Relaxed structures from a DFT study of P substituting for Al at the coincidence interface of NiAl(110) with Ru(0001)

They can include metastable forms and reference structures, such as a clean host or a free molecule. Learned potentials proposed many of the starting structures, and made any amorphous part.

A periodic cell (Al55Ni56PRu60), relaxed in r2SCAN with the first 31 atoms held:
172
Lattice="0 8.0993 0 -11.4542 -4.0497 0 -1.27 0 22.9982" pbc="T T T"
Ru -9.828 -2.694 18.972
Ru -12.131 -1.323 18.952
Ru -7.493 -1.332 18.971
Ru -9.79 0.001 18.965
Ru -5.289 0.001 19.039
Ru -12.131 1.324 18.952
Ru -7.493 1.334 18.971
Ru -2.93 1.272 18.964
Ru -9.828 2.695 18.972
Ru -5.188 2.766 18.962
Ru -12.036 4.05 19.011
Ru -7.566 4.05 18.987
Ru -5.188 5.334 18.962
Ru -2.93 6.829 18.964
Ru -2.924 4.05 19.089
Al -11.429 -2.161 21.174
Al -8.602 -2.043 21.175
Ni -7.287 0.001 21.225
Ni -4.118 0.001 21.246
Ni -1.669 0.001 21.24
Al -5.777 1.871 21.181
Al -8.602 2.044 21.175
Al -11.429 2.162 21.174
Al -2.874 2.252 21.186
Ni -9.928 4.05 21.223
Ni -4.55 4.05 21.21
Ni -1.196 4.05 21.193
Al -2.874 5.849 21.186
Al -5.777 6.229 21.181
Ni -10.062 0.001 21.402
Ni -7.091 4.05 21.38
Ni -8.766 -2.036 0.237
Ni -5.888 -1.995 0.241
Al -4.443 0.009 0.221
Ni -5.887 2.018 0.239
Ni -3.03 2.045 0.205
Ni -0.17 2.046 0.204
Ni -8.765 2.058 0.239
Al -10.217 4.058 0.204
Al -1.599 4.059 0.223
Ni -3.024 6.076 0.214
Ni -0.176 6.074 0.21
Al -10.203 0.015 0.305
Al -7.326 0.011 0.282
Al -1.605 0.013 0.306
Al -7.315 4.062 0.263
Al -4.448 4.064 0.316
Al -10.188 -2.006 2.267
Al -7.32 -2.002 2.281
Ni -8.753 0.024 2.298
Ni -5.881 0.023 2.27
Ni -3.037 0.024 2.288
Ni -0.157 0.024 2.278
Al -7.322 2.048 2.281
Al -4.457 2.044 2.272
Al -1.596 2.049 2.261
Al -10.193 2.052 2.276
Ni -8.76 4.072 2.254
Ni -5.892 4.075 2.296
Ni -3.015 4.07 2.292
Ni -0.175 4.071 2.291
Al -4.451 6.1 2.281
Al -1.596 6.096 2.276
Ni -11.612 -1.991 4.288
Ni -8.747 -1.988 4.306
Al -10.183 0.034 4.309
Al -7.307 0.032 4.318
Al -4.466 0.031 4.311
Al -1.591 0.032 4.295
Ni -11.613 2.06 4.32
Ni -8.749 2.052 4.313
Ni -5.887 2.062 4.311
Ni -3.026 2.057 4.291
Al -10.173 4.081 4.295
Al -7.327 4.081 4.31
Al -4.451 4.084 4.309
Al -1.592 4.085 4.306
Ni -5.885 6.101 4.318
Ni -3.024 6.111 4.328
Al -10.182 -1.989 6.332
Al -7.318 -1.983 6.343
Ni -11.618 0.038 6.315
Ni -8.75 0.044 6.334
Ni -3.023 0.046 6.306
Al -7.312 2.061 6.344
Al -4.446 2.061 6.337
Al -1.586 2.068 6.316
Ni -11.601 4.093 6.295
Ni -8.762 4.083 6.341
Ni -5.872 4.094 6.329
Ni -3.011 4.092 6.326
Ni -5.872 0.032 6.376
Al -10.195 2.068 6.36
Al -4.431 6.121 6.369
Al -1.585 6.114 6.364
Al -10.202 0.048 8.309
Al -1.572 0.082 8.259
Al -7.312 4.094 8.323
Al -4.422 4.102 8.331
Al -1.574 4.057 8.347
Ni -11.605 -1.982 8.385
Ni -8.764 -1.996 8.38
Al -7.339 0.046 8.382
Al -4.406 0.033 8.405
Ni -5.858 2.044 8.379
Ni -8.749 2.083 8.386
Ni -3.013 2.081 8.385
Al -10.192 4.083 8.383
Ni -5.878 6.144 8.382
Ni -11.666 2.066 8.522
Ni -2.934 6.101 8.525
Ni -5.856 4.131 10.204
Ni -2.787 -0.009 10.322
Ni -8.907 0.061 10.286
Ni -11.795 4.085 10.341
P -1.575 5.876 10.348
Al -10.156 -2.157 10.405
Al -7.322 -1.901 10.434
Ni -5.923 0.048 10.38
Ni -11.471 0.132 10.395
Al -7.273 2.023 10.43
Al -4.459 1.982 10.425
Al -1.593 2.242 10.408
Ni -8.569 4.101 10.388
Ni -3.112 4.168 10.415
Al -10.095 2.262 10.452
Al -4.501 6.224 10.462
Ru -10.499 4.047 12.543
Ru -1.396 6.766 12.466
Ru -5.959 -1.356 12.63
Ru -10.577 -1.271 12.638
Ru -8.192 -0.006 12.617
Ru -3.742 0.002 12.603
Ru -1.384 1.268 12.624
Ru -5.951 1.355 12.633
Ru -8.283 2.728 12.637
Ru -3.638 2.719 12.645
Ru -5.973 4.034 12.644
Ru -1.409 4.031 12.579
Ru -8.287 5.368 12.638
Ru -10.557 1.278 12.654
Ru -3.667 5.372 12.673
Ru -9.81 -2.696 14.733
Ru -12.104 -1.361 14.707
Ru -7.509 -1.354 14.748
Ru -9.77 -0.001 14.732
Ru -7.505 1.349 14.745
Ru -2.924 1.334 14.715
Ru -12.102 1.359 14.708
Ru -9.814 2.694 14.738
Ru -5.21 2.707 14.737
Ru -7.511 4.051 14.726
Ru -5.213 5.385 14.733
Ru -2.918 6.762 14.703
Ru -5.234 -0.002 14.751
Ru -12.075 4.039 14.751
Ru -2.93 4.052 14.792
Ru -3.706 -0.004 16.834
Ru -10.543 4.048 16.843
Ru -1.39 4.05 16.816
Ru -5.967 -1.359 16.862
Ru -10.561 -1.342 16.871
Ru -8.258 -0.003 16.881
Ru -10.562 1.338 16.874
Ru -1.386 1.335 16.879
Ru -5.964 1.355 16.863
Ru -8.27 2.7 16.863
Ru -3.67 2.693 16.879
Ru -5.995 4.046 16.887
Ru -8.27 5.394 16.868
Ru -3.669 5.406 16.882
Ru -1.389 6.757 16.871

A slab (Al55Ni56PRu60), relaxed in r2SCAN with the first 31 atoms held:
172
Lattice="0 8.0993 0 -11.4542 -4.0497 0 0 0 33.82" pbc="T T F"
Ru -9.828 -2.691 12.832
Ru -7.493 -1.33 12.831
Ru -9.79 0.003 12.825
Ru -7.493 1.337 12.831
Ru -2.93 1.274 12.824
Ru -9.828 2.698 12.832
Ru -0.677 2.729 12.812
Ru -5.188 2.769 12.822
Ru -7.566 4.053 12.847
Ru -5.188 5.337 12.822
Ru -0.677 5.376 12.812
Ru -2.93 6.832 12.824
Ru -5.289 0.003 12.898
Ru -0.582 0.003 12.871
Ru -2.924 4.053 12.949
Al -11.429 -2.158 15.034
Al -8.602 -2.04 15.035
Al -5.777 -1.868 15.041
Al -5.777 1.874 15.041
Al -8.602 2.047 15.035
Al -11.429 2.165 15.034
Al -2.874 2.255 15.046
Al -2.874 5.851 15.046
Ni -7.287 0.003 15.085
Ni -4.118 0.003 15.106
Ni -1.669 0.003 15.1
Ni -9.928 4.053 15.083
Ni -4.55 4.053 15.07
Ni -1.196 4.053 15.053
Ni -7.091 4.053 15.24
Ni -10.062 0.003 15.262
Ru -8.252 -2.7 6.514
Ru -5.961 -1.351 6.514
Ru -10.545 -1.344 6.513
Ru -8.248 0.006 6.512
Ru -3.679 0.005 6.517
Ru -10.545 1.349 6.513
Ru -5.961 1.356 6.516
Ru -1.383 1.355 6.516
Ru -8.252 2.705 6.513
Ru -3.671 2.697 6.516
Ru -10.537 4.054 6.505
Ru -5.963 4.055 6.52
Ru -1.384 4.055 6.51
Ru -3.672 5.409 6.516
Ru -1.383 6.751 6.516
Ru -9.795 -2.694 8.587
Ru -7.506 -1.348 8.593
Ru -9.793 0.002 8.575
Ru -5.219 0.002 8.58
Ru -0.631 0.003 8.588
Ru -7.506 1.353 8.594
Ru -2.922 1.353 8.587
Ru -9.796 2.698 8.587
Ru -5.213 2.705 8.592
Ru -0.631 2.7 8.582
Ru -7.505 4.052 8.575
Ru -2.928 4.052 8.589
Ru -5.214 5.399 8.595
Ru -0.631 5.405 8.582
Ru -2.923 6.752 8.585
Ru -8.268 -2.701 10.734
Ru -10.56 -1.337 10.742
Ru -5.967 -1.349 10.731
Ru -8.264 0.003 10.733
Ru -3.708 0.003 10.701
Ru -10.56 1.342 10.742
Ru -1.39 1.345 10.745
Ru -5.967 1.355 10.73
Ru -8.268 2.706 10.734
Ru -3.672 2.701 10.744
Ru -10.547 4.052 10.7
Ru -5.995 4.053 10.741
Ru -1.402 4.053 10.681
Ru -3.672 5.404 10.743
Ru -1.39 6.759 10.746
Ni -10.041 -2.046 17.092
Ni -7.159 -2.002 17.094
Al -8.6 0.003 17.136
Al -5.716 0.003 17.073
Al -0.038 0.003 17.059
Ni -7.16 2.008 17.097
Ni -4.302 2.037 17.064
Ni -1.45 2.038 17.061
Ni -10.041 2.052 17.094
Al -8.589 4.053 17.119
Al -2.875 4.053 17.076
Ni -4.301 6.068 17.067
Ni -1.45 6.067 17.063
Al -2.881 0.003 17.159
Al -5.723 4.053 17.171
Al -0.026 4.053 17.159
Al -8.599 -2.022 19.127
Al -5.729 -2.02 19.13
Ni -10.035 0.003 19.141
Ni -7.153 0.002 19.117
Ni -4.315 0.004 19.137
Ni -1.441 0.003 19.127
Al -8.599 2.028 19.131
Al -5.732 2.025 19.13
Al -2.877 2.029 19.121
Al -0.019 2.024 19.12
Ni -10.042 4.052 19.105
Ni -7.166 4.053 19.147
Ni -4.293 4.052 19.141
Ni -1.46 4.054 19.137
Al -2.877 6.077 19.124
Al -0.018 6.081 19.125
Ni -10.031 -2.019 21.146
Al -0.009 0 21.145
Ni -7.166 -2.025 21.156
Al -8.592 0.003 21.152
Al -5.74 0.003 21.164
Al -2.879 0.002 21.152
Ni -10.029 2.024 21.157
Ni -7.167 2.031 21.165
Ni -4.308 2.027 21.16
Ni -1.447 2.026 21.151
Al -8.604 4.052 21.151
Al -5.735 4.052 21.166
Al -2.878 4.052 21.163
Al -0.015 4.055 21.151
Ni -4.307 6.078 21.169
Ni -1.449 6.079 21.159
Al -8.602 -2.022 23.173
Al -5.746 -2.023 23.185
Ni -10.026 0.007 23.176
Ni -7.173 0.005 23.2
Ni -4.304 -0.001 23.2
Ni -1.448 -0.003 23.171
Al -8.61 2.027 23.19
Al -5.731 2.027 23.185
Al -2.874 2.026 23.177
Al -0.011 2.027 23.152
Ni -10.026 4.047 23.173
Ni -7.176 4.049 23.202
Ni -4.302 4.054 23.204
Ni -1.449 4.057 23.179
Al -2.866 6.077 23.194
Al -0.011 6.077 23.168
Ni -10.041 -2.023 25.173
Ni -7.195 -2.024 25.197
Al -8.618 0.005 25.226
Al -5.739 0.002 25.224
Al -2.858 -0.002 25.225
Al -0.011 0.032 25.151
Ni -10.085 2.026 25.243
Ni -7.166 2.027 25.179
Ni -4.283 2.027 25.198
Ni -1.434 2.027 25.175
Al -8.618 4.048 25.227
Al -0.01 4.02 25.154
Al -5.739 4.051 25.224
Al -2.859 4.055 25.231
Ni -4.312 6.076 25.18
Ni -1.391 6.075 25.244
Ni -1.358 -0.093 27.133
Ni -7.184 -0.004 27.13
Ni -4.293 0.007 27.129
Ni -10.118 0.095 27.134
Ni -10.12 3.957 27.131
Ni -4.298 4.046 27.133
Ni -7.181 4.057 27.131
Ni -1.355 4.145 27.134
P -0.01 6.077 27.15
Al -8.65 -2.023 27.293
Al -5.755 -2.022 27.304
Al -8.54 2.027 27.292
Al -5.723 2.025 27.304
Al -2.826 2.026 27.294
Al -0.011 2.026 27.285
Al -2.936 6.076 27.292

A slab (Al55Ni56PRu60), relaxed in r2SCAN with the first 31 atoms held:
172
Lattice="0 8.0993 0 -11.4542 -4.0497 0 0 0 33.82" pbc="T T F"
Ru -9.828 -2.691 12.832
Ru -7.493 -1.33 12.831
Ru -9.79 0.003 12.825
Ru -7.493 1.337 12.831
Ru -2.93 1.274 12.824
Ru -9.828 2.698 12.832
Ru -0.677 2.729 12.812
Ru -5.188 2.769 12.822
Ru -7.566 4.053 12.847
Ru -5.188 5.337 12.822
Ru -0.677 5.376 12.812
Ru -2.93 6.832 12.824
Ru -5.289 0.003 12.898
Ru -0.582 0.003 12.871
Ru -2.924 4.053 12.949
Al -11.429 -2.158 15.034
Al -8.602 -2.04 15.035
Al -5.777 -1.868 15.041
Al -5.777 1.874 15.041
Al -8.602 2.047 15.035
Al -11.429 2.165 15.034
Al -2.874 2.255 15.046
Al -2.874 5.851 15.046
Ni -7.287 0.003 15.085
Ni -4.118 0.003 15.106
Ni -1.669 0.003 15.1
Ni -9.928 4.053 15.083
Ni -4.55 4.053 15.07
Ni -1.196 4.053 15.053
Ni -7.091 4.053 15.24
Ni -10.062 0.003 15.262
P -9.793 2.704 4.853
Ru -10.6 1.266 6.44
Ru -8.149 2.701 6.446
Ru -10.596 4.142 6.435
Ru -8.236 -2.666 6.522
Ru -10.548 -1.345 6.51
Ru -5.952 -1.349 6.518
Ru -8.233 -0.026 6.521
Ru -3.667 0.007 6.515
Ru -5.96 1.357 6.516
Ru -1.386 1.358 6.517
Ru -3.688 2.698 6.516
Ru -5.961 4.055 6.518
Ru -1.389 4.052 6.508
Ru -3.665 5.405 6.516
Ru -1.423 6.754 6.522
Ru -9.794 -2.695 8.586
Ru -7.501 -1.348 8.585
Ru -9.793 0.01 8.574
Ru -5.216 0.001 8.583
Ru -0.627 0.001 8.584
Ru -7.511 1.354 8.591
Ru -2.926 1.356 8.584
Ru -9.794 2.698 8.597
Ru -5.216 2.706 8.598
Ru -0.63 2.702 8.59
Ru -7.511 4.054 8.57
Ru -2.932 4.051 8.585
Ru -5.212 5.404 8.598
Ru -0.626 5.409 8.577
Ru -2.927 6.751 8.582
Ru -8.267 -2.701 10.748
Ru -10.558 -1.337 10.734
Ru -5.97 -1.349 10.735
Ru -8.262 0.004 10.747
Ru -3.708 0.003 10.702
Ru -10.56 1.346 10.74
Ru -1.39 1.344 10.74
Ru -5.968 1.354 10.726
Ru -8.271 2.708 10.733
Ru -3.67 2.702 10.743
Ru -10.546 4.051 10.698
Ru -5.996 4.054 10.738
Ru -1.402 4.056 10.677
Ru -3.671 5.404 10.744
Ru -1.388 6.76 10.757
Ni -10.041 -2.049 17.09
Ni -7.159 -2.005 17.095
Al -8.601 0.001 17.135
Al -5.716 0.002 17.073
Al -0.038 0.001 17.056
Ni -10.04 2.049 17.094
Ni -7.161 2.007 17.099
Ni -4.3 2.036 17.065
Ni -1.449 2.036 17.061
Al -8.591 4.051 17.119
Al -2.872 4.052 17.075
Ni -4.299 6.067 17.07
Ni -1.448 6.066 17.064
Al -2.878 0.002 17.158
Al -5.722 4.051 17.171
Al -0.025 4.051 17.156
Al -8.605 -2.024 19.127
Al -5.728 -2.022 19.129
Ni -10.039 0.002 19.139
Ni -7.158 0 19.113
Ni -4.309 0.002 19.133
Ni -1.434 0 19.124
Al -8.605 2.026 19.134
Al -5.731 2.024 19.129
Al -2.87 2.027 19.121
Al -0.017 2.022 19.121
Ni -10.046 4.049 19.102
Ni -4.286 4.05 19.136
Ni -7.172 4.052 19.142
Ni -1.454 4.053 19.135
Al -2.87 6.075 19.127
Al -0.017 6.079 19.128
Ni -7.173 -2.027 21.147
Ni -10.039 -2.02 21.15
Al -8.602 0.002 21.152
Al -5.739 0.001 21.152
Al -2.866 0 21.152
Al -0.007 0 21.153
Ni -10.038 2.023 21.169
Ni -7.175 2.029 21.158
Ni -4.299 2.025 21.151
Ni -1.437 2.024 21.155
Al -8.614 4.049 21.152
Al -5.734 4.051 21.153
Al -2.866 4.052 21.163
Al -0.013 4.052 21.159
Ni -4.297 6.076 21.162
Ni -1.437 6.077 21.172
Al -8.603 -2.024 23.16
Al -5.741 -2.024 23.164
Ni -10.045 0.004 23.2
Ni -7.174 0.004 23.182
Ni -4.3 -0.003 23.181
Ni -1.427 -0.003 23.196
Al -8.618 2.025 23.189
Al -5.735 2.025 23.164
Al -2.871 2.025 23.163
Al -0.009 2.025 23.179
Ni -10.046 4.047 23.197
Ni -7.176 4.048 23.182
Ni -4.301 4.053 23.184
Ni -1.427 4.053 23.203
Al -2.856 6.075 23.193
Al -0.009 6.075 23.205
Ni -10.025 -2.024 25.158
Ni -7.173 -2.025 25.172
Al -8.594 0 25.19
Al -5.738 0 25.193
Al -2.879 0 25.189
Ni -10.048 2.024 25.241
Ni -7.16 2.026 25.17
Ni -4.302 2.025 25.173
Ni -1.447 2.025 25.159
Al -8.594 4.049 25.189
Al -5.738 4.05 25.194
Al -2.881 4.05 25.192
Ni -4.315 6.075 25.171
Ni -1.425 6.074 25.241
Al -0.009 4.06 25.262
Al -0.009 8.089 25.26
Ni -9.933 -0.033 27.105
Ni -7.156 0.001 27.112
Ni -4.319 -0.001 27.111
Ni -1.54 0.031 27.104
Ni -7.155 4.049 27.112
Ni -4.32 4.05 27.113
Ni -1.542 4.018 27.105
Ni -9.931 4.082 27.103
Al -8.588 -2.025 27.309
Al -5.741 -2.024 27.295
Al -8.581 2.025 27.288
Al -5.734 2.024 27.296
Al -2.885 2.023 27.308
Al -0.009 2.024 27.259
Al -2.894 6.075 27.288

A slab (Al55Ni56PRu60), relaxed in r2SCAN with the first 31 atoms held:
172
Lattice="0 8.0993 0 -11.4542 -4.0497 0 0 0 33.82" pbc="T T F"
Ru -9.828 -2.691 12.832
Ru -7.493 -1.33 12.831
Ru -9.79 0.003 12.825
Ru -7.493 1.337 12.831
Ru -2.93 1.274 12.824
Ru -9.828 2.698 12.832
Ru -0.677 2.729 12.812
Ru -5.188 2.769 12.822
Ru -7.566 4.053 12.847
Ru -5.188 5.337 12.822
Ru -0.677 5.376 12.812
Ru -2.93 6.832 12.824
Ru -5.289 0.003 12.898
Ru -0.582 0.003 12.871
Ru -2.924 4.053 12.949
Al -11.429 -2.158 15.034
Al -8.602 -2.04 15.035
Al -5.777 -1.868 15.041
Al -5.777 1.874 15.041
Al -8.602 2.047 15.035
Al -11.429 2.165 15.034
Al -2.874 2.255 15.046
Al -2.874 5.851 15.046
Ni -7.287 0.003 15.085
Ni -4.118 0.003 15.106
Ni -1.669 0.003 15.1
Ni -9.928 4.053 15.083
Ni -4.55 4.053 15.07
Ni -1.196 4.053 15.053
Ni -7.091 4.053 15.24
Ni -10.062 0.003 15.262
Ru -8.252 -2.699 6.514
Ru -5.961 -1.351 6.515
Ru -10.545 -1.344 6.513
Ru -8.248 0.006 6.512
Ru -3.679 0.006 6.517
Ru -10.545 1.349 6.513
Ru -5.961 1.357 6.516
Ru -1.383 1.355 6.516
Ru -8.252 2.706 6.513
Ru -3.671 2.697 6.516
Ru -10.537 4.054 6.505
Ru -5.963 4.055 6.52
Ru -1.384 4.055 6.51
Ru -3.672 5.409 6.516
Ru -1.383 6.751 6.516
Ru -9.795 -2.693 8.587
Ru -7.506 -1.347 8.593
Ru -9.793 0.002 8.575
Ru -5.219 0.003 8.581
Ru -0.631 0.003 8.588
Ru -7.506 1.353 8.594
Ru -2.922 1.353 8.587
Ru -9.796 2.699 8.586
Ru -5.213 2.706 8.592
Ru -0.631 2.7 8.582
Ru -7.505 4.052 8.575
Ru -2.928 4.052 8.589
Ru -5.214 5.4 8.595
Ru -0.631 5.406 8.582
Ru -2.923 6.752 8.585
Ru -8.268 -2.701 10.734
Ru -10.56 -1.337 10.742
Ru -5.967 -1.349 10.731
Ru -8.264 0.003 10.733
Ru -3.708 0.003 10.701
Ru -10.56 1.343 10.742
Ru -1.39 1.345 10.745
Ru -5.967 1.355 10.73
Ru -8.268 2.707 10.734
Ru -3.672 2.702 10.744
Ru -10.546 4.053 10.7
Ru -5.995 4.053 10.741
Ru -1.402 4.053 10.681
Ru -3.672 5.404 10.743
Ru -1.39 6.76 10.746
Ni -10.044 -2.044 17.095
Ni -7.157 -2.002 17.096
Al -8.6 0.003 17.131
Al -5.712 0.003 17.07
Al -0.039 0.003 17.061
Ni -7.157 2.008 17.096
Ni -4.298 2.037 17.066
Ni -1.453 2.038 17.063
Ni -10.043 2.051 17.095
Al -8.591 4.053 17.122
Al -2.876 4.053 17.078
Ni -4.297 6.069 17.065
Ni -1.453 6.068 17.063
Al -2.878 0.003 17.161
Al -5.721 4.053 17.174
Al -0.031 4.053 17.154
Al -8.601 -2.023 19.12
Al -5.725 -2.021 19.126
Ni -10.043 0.004 19.128
Ni -7.15 0.003 19.104
Ni -4.309 0.004 19.136
Ni -1.44 0.003 19.134
Al -8.601 2.03 19.121
Al -5.725 2.027 19.126
Al -2.874 2.029 19.13
Al -0.024 2.022 19.12
Ni -10.046 4.053 19.117
Ni -4.289 4.053 19.146
Ni -1.459 4.053 19.137
Al -2.874 6.077 19.13
Al -0.024 6.084 19.12
Ni -7.166 4.053 19.157
Ni -10.04 -2.018 21.129
Ni -7.165 -2.024 21.133
Al -8.597 0.003 21.129
Ni -10.04 2.024 21.13
Ni -7.165 2.03 21.134
Al -11.449 -4.046 21.174
Al -5.739 0.003 21.154
Al -2.879 0.003 21.159
Ni -4.311 2.033 21.168
Ni -1.435 2.02 21.166
Al -8.609 4.053 21.165
Al -5.749 4.053 21.182
Al -2.867 4.053 21.168
Al -0.015 4.053 21.154
Ni -4.311 6.072 21.169
Ni -1.435 6.085 21.164
Al -8.603 -1.978 23.117
Al -8.602 1.984 23.118
Al -11.449 -2.032 23.179
Al -5.754 -2.032 23.181
Ni -10.037 0.003 23.182
Ni -7.166 0.003 23.18
Ni -4.329 0.003 23.198
Ni -1.448 0.003 23.186
Al -11.449 2.038 23.179
Al -5.754 2.037 23.181
Al -2.873 2.027 23.177
Ni -4.297 4.053 23.19
Ni -1.419 4.053 23.203
Al -2.873 6.078 23.177
Ni -9.954 4.052 23.292
Ni -7.253 4.053 23.293
Ni -9.956 -2.096 25.181
Ni -7.246 -2.099 25.182
Al -11.429 0.002 25.207
Al -8.601 0.003 25.206
Al -5.774 0.004 25.206
Al -2.887 0.004 25.208
Al -0.067 0.003 25.205
Ni -4.31 2.022 25.18
Ni -1.438 2.033 25.182
Ni -9.958 2.102 25.182
Ni -7.248 2.104 25.181
P -8.602 4.052 25.193
Al -5.682 4.052 25.205
Al -2.86 4.052 25.213
Ni -4.31 6.083 25.182
Ni -1.437 6.072 25.181
Ni -9.938 4.053 26.995
Ni -7.263 4.052 26.996
Ni -10.023 0.004 27.131
Ni -7.181 0.002 27.13
Ni -4.331 0.003 27.11
Ni -1.459 0.003 27.123
Ni -4.294 4.052 27.125
Ni -1.413 4.053 27.113
Al -11.446 -2.035 27.276
Al -5.757 -2.035 27.276
Al -11.446 2.042 27.277
Al -5.757 2.039 27.275
Al -2.874 2.028 27.3
Al -2.874 6.077 27.302
Al -8.603 -1.983 27.4
Al -8.6 1.989 27.4
